Relaxed structures from a DFT study of Sn on Mo's site in free-standing monolayer 2H-MoSe2

They can include metastable forms and reference structures, such as a clean host or a free molecule. Learned potentials proposed many of the starting structures, and made any amorphous part.

A slab (Mo35Se72Sn, charge +1, net moment 3 μB), relaxed in rev-vdW-DF2:
108
Lattice="19.8217 0 0 -9.9108 17.1661 0 0 0 19" pbc="T T F"
Se 3.307 1.909 7.844
Se 6.619 1.911 7.825
Se 9.911 1.911 7.821
Se 13.203 1.911 7.825
Se 16.515 1.908 7.844
Se 0 2.103 7.812
Se -1.673 4.848 7.798
Se 1.673 4.847 7.799
Se 4.966 4.776 7.826
Se 8.262 4.77 7.827
Se 11.559 4.77 7.826
Se 14.856 4.776 7.825
Se -3.311 7.646 7.822
Se 3.312 7.646 7.823
Se 6.611 7.626 7.822
Se 9.911 7.625 7.827
Se 13.211 7.626 7.822
Se 0 7.653 7.829
Se -4.944 10.474 7.822
Se -1.647 10.492 7.821
Se 1.648 10.492 7.821
Se 4.945 10.474 7.823
Se 8.257 10.477 7.826
Se 11.565 10.477 7.825
Se -6.549 13.292 7.798
Se -3.282 13.338 7.828
Se 0 13.346 7.821
Se 3.282 13.338 7.828
Se 6.549 13.292 7.798
Se 9.911 13.347 7.844
Se -8.088 16.113 7.812
Se 8.089 16.113 7.811
Se -4.876 16.19 7.798
Se -1.633 16.21 7.822
Se 1.633 16.21 7.822
Se 4.875 16.19 7.798
Sn 0.001 -0.001 9.497
Mo 9.911 0.006 9.5
Mo 4.973 2.871 9.5
Mo 8.266 2.861 9.5
Mo 11.556 2.861 9.5
Mo 14.849 2.87 9.5
Mo -1.706 3.005 9.5
Mo 1.707 3.004 9.5
Mo -3.312 5.748 9.5
Mo 0 5.747 9.5
Mo 3.313 5.748 9.5
Mo 6.611 5.727 9.5
Mo 9.911 5.721 9.5
Mo 13.211 5.727 9.5
Mo -1.656 8.595 9.5
Mo 1.657 8.595 9.5
Mo 4.962 8.579 9.5
Mo 8.256 8.576 9.5
Mo 11.566 8.576 9.5
Mo 14.86 8.579 9.5
Mo -6.588 11.422 9.5
Mo -3.295 11.433 9.5
Mo 0 11.443 9.5
Mo 3.296 11.433 9.5
Mo 6.589 11.422 9.5
Mo 9.911 11.423 9.5
Mo -8.162 14.185 9.5
Mo 8.162 14.185 9.5
Mo -4.933 14.291 9.5
Mo -1.638 14.302 9.5
Mo 1.639 14.302 9.5
Mo 4.933 14.291 9.5
Mo -6.455 17.141 9.5
Mo 6.455 17.14 9.5
Mo -3.276 17.16 9.5
Mo 3.276 17.16 9.5
Se 3.307 1.908 11.156
Se 6.619 1.911 11.175
Se 9.911 1.911 11.179
Se 13.203 1.911 11.175
Se 16.515 1.908 11.156
Se 0 2.101 11.186
Se -1.673 4.847 11.202
Se 1.673 4.847 11.202
Se 4.966 4.775 11.175
Se 8.263 4.769 11.174
Se 11.56 4.769 11.174
Se 14.856 4.775 11.175
Se -3.311 7.646 11.178
Se 3.312 7.646 11.178
Se 6.611 7.626 11.179
Se 9.911 7.625 11.174
Se 13.211 7.626 11.179
Se 0 7.653 11.172
Se -4.944 10.474 11.178
Se -1.647 10.492 11.179
Se 1.648 10.492 11.179
Se 4.945 10.474 11.178
Se 8.257 10.477 11.175
Se 11.565 10.477 11.175
Se -6.549 13.293 11.202
Se -3.282 13.338 11.171
Se 0 13.346 11.179
Se 3.282 13.338 11.172
Se 6.549 13.293 11.202
Se 9.911 13.347 11.156
Se -8.09 16.114 11.187
Se 8.09 16.115 11.186
Se -4.876 16.19 11.202
Se -1.633 16.21 11.178
Se 1.633 16.21 11.178
Se 4.876 16.19 11.202

A slab (Mo35Se72Sn, net moment 2 μB), relaxed in rev-vdW-DF2:
108
Lattice="19.8217 0 0 -9.9108 17.1661 0 0 0 19" pbc="T T F"
Se 3.309 1.91 7.849
Se 6.619 1.908 7.829
Se 9.912 1.91 7.824
Se 13.205 1.908 7.829
Se 16.516 1.91 7.85
Se 0.002 2.097 7.824
Se 4.962 4.779 7.829
Se 8.262 4.77 7.827
Se 11.562 4.77 7.828
Se 14.862 4.778 7.829
Se -1.669 4.852 7.798
Se 1.672 4.852 7.798
Se 6.61 7.629 7.824
Se 9.912 7.628 7.827
Se 13.214 7.629 7.824
Se -3.307 7.651 7.821
Se 0.001 7.657 7.828
Se 3.31 7.652 7.82
Se -4.938 10.476 7.82
Se -1.645 10.495 7.819
Se 1.647 10.495 7.819
Se 4.94 10.476 7.82
Se 8.255 10.482 7.828
Se 11.569 10.482 7.828
Se -6.543 13.295 7.797
Se -3.279 13.339 7.828
Se 0.001 13.345 7.819
Se 3.282 13.339 7.828
Se 6.545 13.294 7.797
Se 9.912 13.349 7.849
Se -8.094 16.12 7.824
Se 8.096 16.119 7.825
Se -4.872 16.188 7.798
Se -1.629 16.207 7.82
Se 1.632 16.207 7.821
Se 4.875 16.188 7.798
Sn 0.003 0.001 9.503
Mo 9.912 0.001 9.499
Mo 4.972 2.871 9.5
Mo 8.267 2.862 9.5
Mo 11.558 2.862 9.5
Mo 14.853 2.87 9.5
Mo -1.704 3.012 9.501
Mo 1.708 3.013 9.5
Mo 6.612 5.729 9.499
Mo 9.912 5.723 9.499
Mo 13.213 5.728 9.5
Mo -3.306 5.76 9.5
Mo 0.001 5.753 9.5
Mo 3.309 5.761 9.499
Mo -4.955 8.583 9.499
Mo -1.655 8.6 9.499
Mo 1.658 8.6 9.499
Mo 4.957 8.584 9.499
Mo 8.257 8.579 9.499
Mo 11.567 8.578 9.499
Mo -6.576 11.423 9.499
Mo -3.29 11.433 9.499
Mo 0.001 11.445 9.499
Mo 3.293 11.433 9.499
Mo 6.578 11.423 9.499
Mo 9.912 11.428 9.5
Mo -8.154 14.184 9.5
Mo 8.156 14.183 9.5
Mo -4.928 14.291 9.5
Mo -1.634 14.302 9.499
Mo 1.637 14.302 9.499
Mo 4.93 14.29 9.5
Mo -6.448 17.139 9.501
Mo 6.45 17.138 9.501
Mo -3.268 17.151 9.5
Mo 3.271 17.152 9.5
Se 3.31 1.911 11.152
Se 6.62 1.908 11.171
Se 9.912 1.91 11.175
Se 13.205 1.908 11.171
Se 16.516 1.91 11.152
Se 0.002 2.098 11.178
Se 4.962 4.779 11.171
Se 8.262 4.77 11.172
Se 11.562 4.77 11.172
Se 14.862 4.779 11.171
Se -1.669 4.853 11.202
Se 1.672 4.854 11.202
Se 6.61 7.629 11.175
Se 9.912 7.628 11.171
Se 13.214 7.629 11.175
Se -3.307 7.652 11.178
Se 0.001 7.658 11.17
Se 3.31 7.652 11.178
Se -4.938 10.476 11.178
Se -1.645 10.495 11.178
Se 1.647 10.495 11.178
Se 4.94 10.476 11.178
Se 8.255 10.482 11.171
Se 11.569 10.482 11.171
Se -6.542 13.294 11.202
Se -3.279 13.339 11.17
Se 0.001 13.345 11.178
Se 3.281 13.338 11.17
Se 6.545 13.293 11.202
Se 9.912 13.348 11.151
Se -8.093 16.119 11.178
Se 8.095 16.118 11.178
Se -4.872 16.188 11.202
Se -1.629 16.206 11.178
Se 1.632 16.206 11.178
Se 4.874 16.187 11.203

A slab (Mo35Se72Sn, charge -1, net moment 1 μB), relaxed in rev-vdW-DF2:
108
Lattice="19.8217 0 0 -9.9108 17.1661 0 0 0 19" pbc="T T F"
Se 3.318 1.916 7.843
Se 6.622 1.905 7.831
Se 9.915 1.907 7.826
Se 13.214 1.904 7.83
Se -0.001 2.106 7.822
Se 1.672 4.846 7.804
Se 4.961 4.779 7.831
Se 8.263 4.769 7.829
Se 11.566 4.767 7.83
Se 14.87 4.771 7.83
Se -1.665 4.867 7.791
Se 6.608 7.629 7.826
Se 9.913 7.627 7.828
Se 13.218 7.627 7.826
Se -3.306 7.654 7.823
Se 0.004 7.661 7.828
Se 3.308 7.653 7.819
Se -4.937 10.48 7.82
Se -1.646 10.497 7.82
Se 1.645 10.495 7.821
Se 4.938 10.476 7.819
Se 8.252 10.481 7.831
Se 11.573 10.48 7.831
Se -6.557 13.302 7.808
Se -3.284 13.341 7.829
Se -0.002 13.344 7.82
Se 3.278 13.333 7.828
Se 6.551 13.297 7.805
Se 9.911 13.333 7.841
Se -8.116 16.13 7.823
Se 8.088 16.116 7.823
Se -4.885 16.194 7.807
Se -1.633 16.203 7.82
Se 1.629 16.203 7.822
Se 4.863 16.176 7.791
Se 16.542 1.894 7.865
Sn 0.001 0.003 9.499
Mo 4.973 2.869 9.5
Mo 8.27 2.861 9.5
Mo 11.564 2.857 9.5
Mo 14.863 2.863 9.5
Mo -1.68 3.042 9.5
Mo 1.727 2.997 9.5
Mo 6.613 5.728 9.5
Mo 9.914 5.721 9.5
Mo 13.22 5.724 9.5
Mo -3.302 5.762 9.5
Mo -0.001 5.762 9.5
Mo 3.307 5.768 9.5
Mo -4.952 8.587 9.5
Mo -1.653 8.603 9.5
Mo 1.658 8.602 9.5
Mo 4.953 8.585 9.5
Mo 8.257 8.576 9.5
Mo 11.568 8.574 9.5
Mo -6.571 11.421 9.5
Mo -3.291 11.435 9.5
Mo -0.001 11.445 9.5
Mo 3.291 11.43 9.5
Mo 6.57 11.419 9.5
Mo 9.913 11.425 9.5
Mo -8.185 14.194 9.5
Mo 8.183 14.173 9.5
Mo -4.929 14.291 9.5
Mo -1.636 14.299 9.5
Mo 1.634 14.297 9.5
Mo 4.921 14.287 9.5
Mo -3.265 17.148 9.5
Mo 3.269 17.146 9.5
Mo 6.438 17.1 9.499
Mo -6.473 17.154 9.5
Mo -0.001 17.163 9.5
Se 16.541 1.893 11.134
Se 3.318 1.916 11.157
Se 6.622 1.905 11.169
Se 9.915 1.907 11.173
Se 13.214 1.904 11.17
Se -0.001 2.105 11.178
Se 1.672 4.847 11.196
Se 4.961 4.779 11.169
Se 8.263 4.769 11.171
Se 11.566 4.767 11.169
Se 14.87 4.771 11.17
Se -1.665 4.867 11.209
Se 6.609 7.629 11.173
Se 9.913 7.627 11.171
Se 13.218 7.627 11.173
Se -3.306 7.655 11.177
Se 0.004 7.662 11.171
Se 3.308 7.653 11.18
Se -4.937 10.48 11.179
Se -1.646 10.497 11.179
Se 1.645 10.495 11.179
Se 4.938 10.476 11.181
Se 8.252 10.48 11.168
Se 11.573 10.48 11.169
Se -6.557 13.302 11.193
Se -3.284 13.341 11.171
Se -0.002 13.344 11.179
Se 3.279 13.333 11.171
Se 6.551 13.297 11.194
Se 9.91 13.332 11.159
Se -8.117 16.13 11.176
Se 8.089 16.116 11.175
Se -4.885 16.194 11.193
Se -1.633 16.203 11.179
Se 1.629 16.203 11.177
Se 4.864 16.176 11.208

A slab (Mo35Se72Sn, charge -2), relaxed in rev-vdW-DF2:
108
Lattice="19.8217 0 0 -9.9108 17.1661 0 0 0 19" pbc="T T F"
Se 6.614 1.901 7.832
Se 9.911 1.904 7.829
Se 13.207 1.901 7.833
Se -0.002 2.091 7.827
Se -1.668 4.848 7.802
Se 1.668 4.847 7.802
Se 4.954 4.776 7.832
Se 8.258 4.767 7.83
Se 11.563 4.767 7.83
Se 14.867 4.777 7.832
Se 6.605 7.63 7.828
Se 9.911 7.63 7.83
Se 13.217 7.63 7.828
Se -3.304 7.654 7.819
Se 0 7.657 7.828
Se 3.304 7.653 7.819
Se -4.935 10.478 7.82
Se -1.644 10.495 7.82
Se 1.645 10.495 7.82
Se 4.935 10.478 7.82
Se 8.251 10.487 7.833
Se 11.571 10.486 7.833
Se -6.547 13.297 7.803
Se -3.28 13.337 7.829
Se 0 13.342 7.82
Se 3.28 13.337 7.829
Se 6.548 13.298 7.803
Se -8.1 16.119 7.826
Se 8.101 16.121 7.828
Se -4.879 16.186 7.803
Se -1.631 16.2 7.82
Se 1.631 16.2 7.82
Se 4.879 16.186 7.803
Se 3.305 1.908 7.85
Se 16.515 1.908 7.851
Se 9.911 13.347 7.85
Sn 0.003 0.003 9.5
Mo 4.964 2.866 9.5
Mo 8.264 2.858 9.5
Mo 11.557 2.858 9.5
Mo 14.857 2.866 9.5
Mo -1.71 3.005 9.5
Mo 1.709 3.003 9.5
Mo 6.608 5.727 9.499
Mo 9.911 5.721 9.499
Mo 13.214 5.727 9.5
Mo -3.302 5.77 9.5
Mo 0 5.76 9.499
Mo 3.302 5.769 9.499
Mo -4.949 8.587 9.499
Mo -1.654 8.603 9.499
Mo 1.654 8.603 9.499
Mo 4.948 8.587 9.499
Mo 8.255 8.579 9.5
Mo 11.567 8.579 9.5
Mo -6.565 11.421 9.5
Mo -3.287 11.432 9.499
Mo 0 11.444 9.499
Mo 3.288 11.432 9.5
Mo 6.566 11.422 9.5
Mo 9.911 11.432 9.5
Mo -8.165 14.183 9.501
Mo 8.166 14.184 9.501
Mo -4.923 14.285 9.5
Mo -1.634 14.297 9.5
Mo 1.634 14.297 9.5
Mo 4.923 14.286 9.5
Mo -6.456 17.143 9.5
Mo -3.264 17.14 9.5
Mo 3.263 17.14 9.5
Mo 6.455 17.143 9.501
Mo 0 17.157 9.5
Se 16.515 1.909 11.15
Se 3.306 1.908 11.15
Se 6.614 1.902 11.167
Se 9.911 1.904 11.171
Se 13.207 1.902 11.167
Se -0.002 2.091 11.174
Se -1.668 4.849 11.198
Se 1.668 4.847 11.197
Se 4.954 4.777 11.167
Se 8.258 4.767 11.169
Se 11.563 4.767 11.169
Se 14.867 4.777 11.167
Se 6.605 7.63 11.171
Se 9.911 7.629 11.169
Se 13.217 7.63 11.171
Se -3.304 7.654 11.179
Se 0 7.657 11.17
Se 3.304 7.653 11.179
Se -4.934 10.478 11.179
Se -1.644 10.494 11.178
Se 1.644 10.494 11.178
Se 4.935 10.478 11.179
Se 8.251 10.486 11.167
Se 11.571 10.486 11.167
Se -6.547 13.297 11.198
Se -3.279 13.337 11.171
Se 0 13.342 11.179
Se 3.279 13.337 11.171
Se 6.547 13.298 11.198
Se 9.911 13.347 11.151
Se -8.1 16.119 11.175
Se 8.102 16.122 11.174
Se -4.879 16.186 11.198
Se -1.631 16.2 11.18
Se 1.63 16.2 11.18
Se 4.879 16.186 11.198
